Relaxed structures from a DFT study of Bi on Mo's site at the top of the slip by 1/2[1-11] on (110) in Mo (Im-3m)

They can include metastable forms and reference structures, such as a clean host or a free molecule. Learned potentials proposed many of the starting structures, and made any amorphous part.

A guest at one site (BiMo119), relaxed in r2SCAN with the slip held:
120
Lattice="7.2765 -5.1453 0 1.8191 10.2905 0 0.4548 -1.2863 22.4573" pbc="T T T"
Mo 5.457 -3.859 1.021
Mo 1.819 -1.285 1.02
Mo 4.549 -1.287 1.022
Mo 7.277 -1.286 1.019
Mo 0.909 1.287 1.022
Mo 3.638 1.286 1.021
Mo 6.367 1.286 1.024
Mo 2.728 3.859 1.02
Mo 5.457 3.859 1.016
Mo 8.187 3.859 1.021
Mo 1.819 6.432 1.015
Mo 4.549 6.431 1.025
Mo 7.279 -5.146 3.244
Mo 3.639 -2.57 3.244
Mo 6.365 -2.573 3.247
Mo 2.731 -0.001 3.247
Mo 5.457 -0.002 3.243
Mo 8.187 -0.002 3.247
Mo 1.817 2.574 3.243
Mo 4.545 2.573 3.245
Mo 7.274 2.571 3.237
Mo 3.639 5.148 3.239
Mo 6.37 5.144 3.246
Mo 2.727 7.719 3.248
Mo 5.456 -3.859 5.466
Mo 1.828 -1.29 5.466
Mo 4.548 -1.286 5.49
Mo 7.268 -1.283 5.467
Mo 0.91 1.287 5.463
Mo 3.64 1.286 5.465
Mo 6.363 1.291 5.466
Mo 2.727 3.859 5.464
Mo 5.457 3.859 5.471
Mo 8.187 3.859 5.465
Mo 1.819 6.431 5.464
Mo 4.551 6.428 5.467
Mo 7.265 -5.187 7.649
Mo 1.83 2.612 7.649
Mo 3.652 -2.587 7.683
Mo 6.363 -2.575 7.704
Mo 2.735 0.004 7.702
Mo 5.446 0.013 7.682
Mo 8.17 0.017 7.681
Mo 4.551 2.577 7.689
Mo 7.28 2.568 7.686
Mo 6.363 5.142 7.688
Mo 3.632 5.15 7.686
Mo 2.744 7.701 7.682
Mo 1.859 -1.445 9.902
Mo 4.548 -1.287 9.91
Mo 7.24 -1.127 9.904
Mo 6.379 1.325 9.912
Mo 8.181 3.807 9.913
Mo 2.731 3.911 9.913
Mo 5.455 3.862 9.909
Mo 1.82 6.432 9.948
Mo 4.534 6.396 9.914
Mo 5.377 -3.866 9.973
Bi 0.911 1.286 9.986
Mo 3.72 1.287 9.966
Mo 6.8 -3.814 12.427
Mo 3.181 -1.279 12.356
Mo 5.911 -1.288 12.357
Mo 2.29 1.247 12.427
Mo 5.01 1.298 12.377
Mo 7.718 1.264 12.361
Mo 4.098 3.85 12.352
Mo 1.39 3.893 12.385
Mo 6.821 3.861 12.355
Mo 5.906 6.418 12.377
Mo 3.2 6.451 12.36
Mo 2.247 8.971 12.381
Mo 4.996 -2.568 14.591
Mo 7.725 -2.568 14.597
Mo 1.369 -0.003 14.599
Mo 4.099 -0.004 14.589
Mo 6.822 -0.001 14.592
Mo 3.185 2.573 14.586
Mo 5.917 2.577 14.585
Mo 8.643 2.574 14.578
Mo 2.274 5.142 14.578
Mo 4.997 5.141 14.586
Mo 7.731 5.144 14.584
Mo 4.092 7.719 14.589
Mo 6.821 -3.857 16.806
Mo 3.186 -1.284 16.811
Mo 5.908 -1.288 16.809
Mo 2.274 1.287 16.804
Mo 5.001 1.289 16.806
Mo 7.731 1.282 16.803
Mo 1.369 3.859 16.806
Mo 4.095 3.862 16.808
Mo 6.824 3.855 16.808
Mo 3.183 6.435 16.804
Mo 5.913 6.429 16.805
Mo 2.27 9.004 16.805
Mo 5.003 -2.573 19.033
Mo 7.731 -2.573 19.031
Mo 1.365 -0.001 19.033
Mo 4.092 0 19.031
Mo 6.823 0.001 19.029
Mo 3.185 2.574 19.034
Mo 5.913 2.573 19.029
Mo 8.642 2.572 19.032
Mo 2.273 5.146 19.031
Mo 5.003 5.146 19.031
Mo 7.729 5.145 19.031
Mo 4.092 7.717 19.027
Mo 6.823 -3.858 21.255
Mo 3.183 -1.288 21.255
Mo 5.911 -1.285 21.253
Mo 2.274 1.285 21.254
Mo 5.004 1.286 21.255
Mo 7.73 1.288 21.251
Mo 1.363 3.859 21.255
Mo 4.092 3.858 21.251
Mo 6.821 3.859 21.254
Mo 3.186 6.431 21.255
Mo 5.911 6.432 21.253
Mo 2.274 9.005 21.252

A guest at one site (BiMo119), relaxed in r2SCAN with the slip held:
120
Lattice="7.2765 -5.1453 0 1.8191 10.2905 0 0.4548 -1.2863 22.4573" pbc="T T T"
Mo 5.454 -3.858 1.017
Mo 1.823 -1.287 1.016
Mo 4.547 -1.29 1.014
Mo 7.28 -1.289 1.018
Mo 0.909 1.286 1.017
Mo 3.635 1.288 1.018
Mo 6.364 1.283 1.01
Mo 2.731 3.862 1.009
Mo 5.461 3.857 1.017
Mo 8.186 3.859 1.017
Mo 1.816 6.436 1.019
Mo 4.548 6.434 1.014
Mo 7.277 -5.146 3.225
Mo 6.361 -2.569 3.234
Mo 2.735 -0.004 3.231
Mo 5.46 0.002 3.239
Mo 8.185 -0.001 3.242
Mo 1.82 2.573 3.241
Mo 4.547 2.573 3.243
Mo 7.276 2.574 3.241
Mo 3.638 5.144 3.238
Mo 6.36 5.148 3.233
Mo 2.734 7.713 3.234
Mo 3.638 -2.572 3.258
Mo 0.938 1.321 5.402
Mo 8.159 3.823 5.405
Mo 5.454 -3.854 5.47
Mo 1.823 -1.291 5.471
Mo 4.548 -1.284 5.462
Mo 7.271 -1.271 5.465
Mo 3.655 1.284 5.466
Mo 6.36 1.277 5.468
Mo 2.735 3.868 5.468
Mo 5.441 3.862 5.466
Mo 1.825 6.415 5.464
Mo 4.546 6.431 5.463
Bi 7.278 -5.145 7.744
Mo 3.638 -2.574 7.703
Mo 6.332 -2.487 7.704
Mo 2.814 0 7.705
Mo 5.47 0.014 7.7
Mo 8.186 0 7.7
Mo 1.821 2.59 7.695
Mo 4.548 2.574 7.696
Mo 7.275 2.556 7.693
Mo 3.625 5.13 7.702
Mo 6.283 5.145 7.703
Mo 2.762 7.633 7.705
Mo 5.425 -3.872 9.942
Mo 1.85 -1.28 9.942
Mo 7.267 -1.265 9.93
Mo 3.661 1.281 9.924
Mo 6.35 1.294 9.925
Mo 2.749 3.856 9.931
Mo 5.433 3.858 9.926
Mo 1.825 6.41 9.929
Mo 4.548 -1.304 9.956
Mo 0.929 1.376 10.039
Mo 8.169 3.78 10.044
Mo 4.549 6.446 9.956
Mo 7.736 1.291 12.349
Mo 1.358 3.85 12.348
Mo 6.822 -3.873 12.393
Mo 3.157 -1.295 12.365
Mo 5.912 -1.272 12.366
Mo 2.281 1.297 12.384
Mo 4.997 1.272 12.353
Mo 6.816 3.845 12.384
Mo 4.101 3.875 12.359
Mo 3.183 6.42 12.363
Mo 5.94 6.447 12.365
Mo 2.27 9.016 12.401
Mo 5 -2.571 14.586
Mo 7.731 -2.572 14.584
Mo 1.369 -0.004 14.591
Mo 4.096 -0.001 14.587
Mo 6.825 0.001 14.578
Mo 3.185 2.573 14.581
Mo 5.911 2.572 14.583
Mo 8.644 2.572 14.585
Mo 2.271 5.145 14.579
Mo 4.998 5.146 14.586
Mo 7.726 5.151 14.594
Mo 4.096 7.715 14.589
Mo 6.82 -3.86 16.803
Mo 3.183 -1.286 16.801
Mo 5.913 -1.285 16.803
Mo 2.275 1.289 16.804
Mo 5.002 1.285 16.8
Mo 7.731 1.285 16.802
Mo 1.365 3.858 16.799
Mo 4.095 3.86 16.801
Mo 6.82 3.856 16.799
Mo 3.182 6.431 16.8
Mo 5.911 6.434 16.804
Mo 2.275 9.005 16.805
Mo 5.002 -2.572 19.026
Mo 7.731 -2.57 19.029
Mo 1.364 -0.002 19.027
Mo 4.095 0.001 19.027
Mo 6.823 0.001 19.023
Mo 3.182 2.571 19.025
Mo 5.912 2.574 19.029
Mo 8.639 2.572 19.026
Mo 2.276 5.144 19.027
Mo 5.002 5.143 19.024
Mo 7.732 5.147 19.027
Mo 4.093 7.718 19.028
Mo 6.821 -3.861 21.249
Mo 3.183 -1.287 21.25
Mo 2.274 1.287 21.248
Mo 5.003 1.285 21.242
Mo 7.733 1.287 21.247
Mo 1.363 3.858 21.242
Mo 6.821 3.858 21.249
Mo 3.183 6.431 21.247
Mo 2.274 9.006 21.25
Mo 5.913 -1.286 21.253
Mo 4.093 3.86 21.253
Mo 5.913 6.433 21.25

A guest at one site (BiMo119), relaxed in r2SCAN with the slip held:
120
Lattice="7.2765 -5.1453 0 1.8191 10.2905 0 0.4548 -1.2863 22.4573" pbc="T T T"
Mo 5.45 -3.856 1.003
Mo 1.825 -1.29 1.004
Mo 4.547 -1.286 1.03
Mo 7.27 -1.282 1.005
Mo 0.911 1.286 0.996
Mo 3.646 1.283 1.003
Mo 6.369 1.288 1.013
Mo 2.729 3.859 1.012
Mo 5.457 3.859 1.014
Mo 8.186 3.859 1.013
Mo 1.818 6.432 1.015
Mo 4.547 6.43 1.014
Mo 7.245 -5.186 3.169
Mo 3.636 -2.573 3.232
Mo 6.365 -2.57 3.237
Mo 2.732 -0.004 3.237
Mo 5.46 0.001 3.232
Mo 8.182 0.016 3.242
Mo 1.849 2.614 3.17
Mo 4.565 2.572 3.239
Mo 7.267 2.564 3.244
Mo 6.349 5.145 3.24
Mo 3.647 5.155 3.244
Mo 2.734 7.702 3.242
Mo 5.366 -3.856 5.482
Mo 1.852 -1.366 5.484
Mo 4.548 -1.287 5.485
Mo 7.244 -1.205 5.486
Bi 0.91 1.287 5.485
Mo 3.73 1.283 5.48
Mo 6.377 1.299 5.48
Mo 8.175 3.845 5.483
Mo 2.74 3.872 5.483
Mo 5.456 3.859 5.485
Mo 1.819 6.432 5.48
Mo 4.537 6.419 5.481
Mo 3.633 -2.572 7.726
Mo 6.367 -2.577 7.725
Mo 2.73 0.004 7.726
Mo 5.463 0 7.725
Mo 8.18 0.015 7.716
Mo 4.571 2.571 7.718
Mo 7.272 2.564 7.712
Mo 6.344 5.148 7.717
Mo 3.642 5.154 7.713
Mo 2.735 7.702 7.716
Mo 7.245 -5.18 7.8
Mo 1.851 2.608 7.802
Mo 1.824 -1.286 9.949
Mo 4.549 -1.289 9.909
Mo 6.371 1.281 9.939
Mo 2.735 3.86 9.928
Mo 5.455 3.862 9.926
Mo 8.178 3.861 9.925
Mo 1.817 6.434 9.933
Mo 4.543 6.437 9.939
Mo 5.441 -3.846 9.963
Mo 7.271 -1.285 9.95
Mo 0.911 1.282 9.977
Mo 3.658 1.27 9.962
Mo 6.817 -3.859 12.379
Mo 3.192 -1.28 12.364
Mo 5.899 -1.291 12.362
Mo 2.276 1.293 12.373
Mo 5.006 1.297 12.377
Mo 7.73 1.281 12.362
Mo 1.359 3.862 12.355
Mo 4.095 3.851 12.353
Mo 6.826 3.862 12.354
Mo 3.184 6.432 12.362
Mo 5.908 6.42 12.375
Mo 2.28 9.002 12.354
Mo 5.002 -2.571 14.582
Mo 7.731 -2.573 14.578
Mo 1.365 0 14.581
Mo 4.092 -0.001 14.579
Mo 6.823 -0.004 14.58
Mo 3.182 2.576 14.583
Mo 5.913 2.572 14.578
Mo 8.639 2.573 14.578
Mo 2.276 5.144 14.576
Mo 5.004 5.146 14.58
Mo 7.733 5.143 14.579
Mo 4.092 7.721 14.576
Mo 6.822 -3.859 16.796
Mo 3.183 -1.286 16.797
Mo 5.912 -1.286 16.794
Mo 2.273 1.286 16.796
Mo 5.005 1.287 16.798
Mo 7.733 1.287 16.793
Mo 1.363 3.86 16.799
Mo 4.092 3.857 16.793
Mo 6.821 3.859 16.798
Mo 3.185 6.431 16.797
Mo 5.911 6.43 16.794
Mo 2.274 9.004 16.794
Mo 5.003 -2.573 19.023
Mo 7.731 -2.572 19.021
Mo 1.364 0 19.022
Mo 4.093 -0.001 19.021
Mo 6.822 0.001 19.025
Mo 3.184 2.572 19.021
Mo 5.912 2.573 19.015
Mo 8.641 2.573 19.021
Mo 2.274 5.146 19.014
Mo 5.002 5.145 19.025
Mo 7.731 5.145 19.02
Mo 4.093 7.717 19.021
Mo 6.82 -3.858 21.246
Mo 3.187 -1.287 21.245
Mo 5.911 -1.29 21.241
Mo 2.274 1.287 21.245
Mo 5 1.287 21.247
Mo 7.729 1.282 21.236
Mo 1.367 3.857 21.247
Mo 4.094 3.862 21.237
Mo 6.825 3.858 21.246
Mo 3.182 6.434 21.247
Mo 5.913 6.435 21.241
Mo 2.273 9.003 21.244

A guest at one site (BiMo119), relaxed in r2SCAN with the slip held:
120
Lattice="7.2765 -5.1453 0 1.8191 10.2905 0 0.4548 -1.2863 22.4573" pbc="T T T"
Mo 0.939 1.328 0.942
Mo 8.158 3.818 0.943
Mo 5.454 -3.858 1.01
Mo 1.823 -1.289 1.01
Mo 4.549 -1.285 1.005
Mo 7.271 -1.27 1.014
Mo 3.655 1.287 1.012
Mo 6.358 1.277 1.015
Mo 2.737 3.869 1.015
Mo 5.441 3.858 1.012
Mo 1.824 6.415 1.013
Mo 4.546 6.432 1.005
Mo 6.276 5.149 3.25
Bi 7.276 -5.146 3.258
Mo 3.638 -2.573 3.254
Mo 6.336 -2.491 3.254
Mo 2.818 -0.003 3.25
Mo 5.467 0.014 3.254
Mo 8.186 0 3.252
Mo 1.831 2.587 3.254
Mo 4.549 2.573 3.254
Mo 7.265 2.558 3.254
Mo 3.628 5.131 3.255
Mo 2.761 7.636 3.254
Mo 5.454 -3.855 5.502
Mo 1.822 -1.29 5.501
Mo 4.551 -1.286 5.504
Mo 7.27 -1.27 5.496
Mo 3.654 1.286 5.497
Mo 6.36 1.275 5.493
Mo 2.736 3.871 5.493
Mo 5.442 3.858 5.497
Mo 1.824 6.416 5.495
Mo 4.545 6.43 5.504
Mo 0.942 1.328 5.567
Mo 8.154 3.818 5.566
Mo 7.277 -5.145 7.736
Mo 3.639 -2.573 7.701
Mo 6.363 -2.568 7.728
Mo 2.738 -0.004 7.729
Mo 5.456 0.001 7.717
Mo 8.186 0.001 7.716
Mo 1.821 2.576 7.718
Mo 4.548 2.573 7.717
Mo 7.275 2.569 7.718
Mo 3.637 5.144 7.716
Mo 6.358 5.15 7.728
Mo 2.733 7.712 7.727
Mo 5.454 -3.856 9.932
Mo 1.822 -1.292 9.931
Mo 4.551 -1.292 9.94
Mo 7.279 -1.285 9.93
Mo 0.907 1.289 9.933
Mo 3.631 1.291 9.932
Mo 6.364 1.288 9.949
Mo 2.731 3.862 9.947
Mo 5.464 3.855 9.929
Mo 8.189 3.854 9.932
Mo 1.817 6.432 9.931
Mo 4.546 6.435 9.94
Mo 6.824 -3.861 12.356
Mo 3.18 -1.288 12.355
Mo 5.914 -1.283 12.358
Mo 2.28 1.284 12.361
Mo 5.006 1.278 12.361
Mo 7.734 1.288 12.369
Mo 1.364 3.853 12.363
Mo 4.091 3.864 12.363
Mo 6.816 3.861 12.354
Mo 3.18 6.429 12.355
Mo 5.913 6.436 12.358
Mo 2.271 9.01 12.358
Mo 5.003 -2.572 14.571
Mo 7.732 -2.572 14.577
Mo 1.364 -0.002 14.572
Mo 4.094 -0.001 14.576
Mo 6.823 0 14.573
Mo 3.184 2.571 14.573
Mo 5.91 2.575 14.579
Mo 8.639 2.574 14.572
Mo 2.275 5.145 14.579
Mo 5.003 5.145 14.571
Mo 7.731 5.147 14.574
Mo 4.092 7.717 14.574
Mo 6.821 -3.859 16.79
Mo 3.183 -1.287 16.79
Mo 5.913 -1.286 16.796
Mo 2.274 1.287 16.791
Mo 5.003 1.285 16.785
Mo 7.732 1.288 16.792
Mo 1.365 3.857 16.784
Mo 4.093 3.86 16.797
Mo 6.821 3.858 16.789
Mo 3.183 6.431 16.789
Mo 5.912 6.433 16.792
Mo 2.274 9.005 16.792
Mo 5.001 -2.576 19.014
Mo 7.733 -2.575 19.02
Mo 1.365 0 19.017
Mo 4.09 0.001 19.019
Mo 6.819 -0.003 19.01
Mo 3.185 2.576 19.01
Mo 5.915 2.572 19.02
Mo 8.64 2.572 19.017
Mo 2.272 5.149 19.021
Mo 5.003 5.147 19.014
Mo 7.729 5.146 19.017
Mo 4.097 7.717 19.017
Mo 6.816 -3.854 21.233
Mo 3.19 -1.29 21.231
Mo 5.914 -1.284 21.243
Mo 2.275 1.288 21.241
Mo 5.002 1.286 21.243
Mo 7.731 1.285 21.24
Mo 1.365 3.859 21.243
Mo 4.091 3.858 21.242
Mo 6.815 3.863 21.232
Mo 3.189 6.426 21.233
Mo 2.274 9.004 21.223
Mo 5.912 6.431 21.258

A guest at one site (BiMo119), relaxed in r2SCAN with the slip held:
120
Lattice="7.2765 -5.1453 0 1.8191 10.2905 0 0.4548 -1.2863 22.4573" pbc="T T T"
Mo 4.548 -1.287 1.026
Mo 7.244 -1.202 1.028
Bi 0.91 1.288 1.023
Mo 3.728 1.284 1.024
Mo 6.376 1.3 1.025
Mo 8.177 3.843 1.026
Mo 2.74 3.873 1.027
Mo 5.456 3.859 1.026
Mo 1.819 6.431 1.025
Mo 4.539 6.418 1.026
Mo 7.187 6.433 1.026
Mo 3.669 8.922 1.026
Mo 7.244 -5.187 3.336
Mo 3.637 -2.574 3.274
Mo 6.364 -2.569 3.27
Mo 2.731 -0.003 3.269
Mo 5.458 0.001 3.274
Mo 8.18 0.016 3.266
Mo 1.851 2.615 3.335
Mo 4.565 2.573 3.267
Mo 7.27 2.562 3.263
Mo 6.351 5.145 3.267
Mo 3.646 5.156 3.263
Mo 2.735 7.701 3.265
Mo 5.451 -3.855 5.506
Mo 1.823 -1.291 5.503
Mo 4.548 -1.286 5.48
Mo 7.272 -1.281 5.505
Mo 0.909 1.286 5.513
Mo 3.645 1.283 5.505
Mo 6.368 1.289 5.495
Mo 2.728 3.86 5.497
Mo 5.458 3.859 5.495
Mo 8.187 3.857 5.496
Mo 1.819 6.432 5.495
Mo 4.547 6.428 5.495
Mo 7.277 -5.146 7.714
Mo 3.639 -2.569 7.716
Mo 6.365 -2.572 7.714
Mo 2.73 -0.001 7.713
Mo 5.456 -0.002 7.718
Mo 8.188 -0.003 7.711
Mo 1.819 2.574 7.716
Mo 4.543 2.576 7.711
Mo 7.274 2.57 7.724
Mo 3.641 5.149 7.725
Mo 6.372 5.143 7.711
Mo 2.727 7.718 7.712
Mo 5.459 -3.858 9.926
Mo 1.82 -1.287 9.93
Mo 4.547 -1.288 9.926
Mo 7.277 -1.279 9.931
Mo 0.907 1.283 9.929
Mo 3.639 1.287 9.932
Mo 6.364 1.291 9.92
Mo 2.725 3.853 9.934
Mo 5.459 3.862 9.943
Mo 8.186 3.857 9.933
Mo 1.819 6.435 9.943
Mo 4.55 6.424 9.922
Mo 5.912 -1.289 12.35
Mo 5.91 6.428 12.346
Mo 6.822 -3.859 12.353
Mo 3.184 -1.286 12.354
Mo 2.273 1.29 12.354
Mo 5.004 1.287 12.353
Mo 7.733 1.282 12.353
Mo 1.363 3.859 12.362
Mo 4.091 3.859 12.355
Mo 6.823 3.859 12.363
Mo 3.184 6.434 12.361
Mo 2.274 9.006 12.354
Mo 5.003 -2.573 14.57
Mo 7.73 -2.572 14.57
Mo 1.364 0 14.57
Mo 4.093 0 14.567
Mo 6.82 0.001 14.573
Mo 3.183 2.572 14.57
Mo 5.912 2.572 14.563
Mo 8.642 2.572 14.572
Mo 2.274 5.146 14.563
Mo 5.003 5.145 14.575
Mo 7.731 5.145 14.568
Mo 4.094 7.718 14.567
Mo 6.819 -3.858 16.788
Mo 3.187 -1.287 16.787
Mo 5.91 -1.288 16.784
Mo 2.274 1.287 16.786
Mo 5 1.287 16.789
Mo 7.729 1.282 16.779
Mo 1.365 3.856 16.79
Mo 4.095 3.863 16.78
Mo 6.824 3.858 16.789
Mo 3.183 6.434 16.791
Mo 5.914 6.434 16.784
Mo 2.274 9.004 16.787
Mo 5.003 -2.573 19.029
Mo 7.725 -2.567 19.006
Mo 1.365 0 18.997
Mo 4.1 -0.004 19.004
Mo 6.824 0.003 19.015
Mo 3.183 2.573 19.011
Mo 5.912 2.573 19.015
Mo 8.642 2.573 19.013
Mo 2.273 5.145 19.017
Mo 5.002 5.142 19.016
Mo 7.724 5.15 19.005
Mo 4.098 7.712 19.006
Mo 6.819 -3.856 21.237
Mo 3.188 -1.29 21.235
Mo 5.913 -1.284 21.233
Mo 2.304 1.329 21.17
Mo 5.018 1.288 21.24
Mo 7.722 1.276 21.245
Mo 1.36 3.875 21.242
Mo 4.101 3.87 21.244
Mo 6.806 3.858 21.241
Mo 3.189 6.416 21.241
Mo 5.91 6.43 21.234
Mo 2.242 8.96 21.17
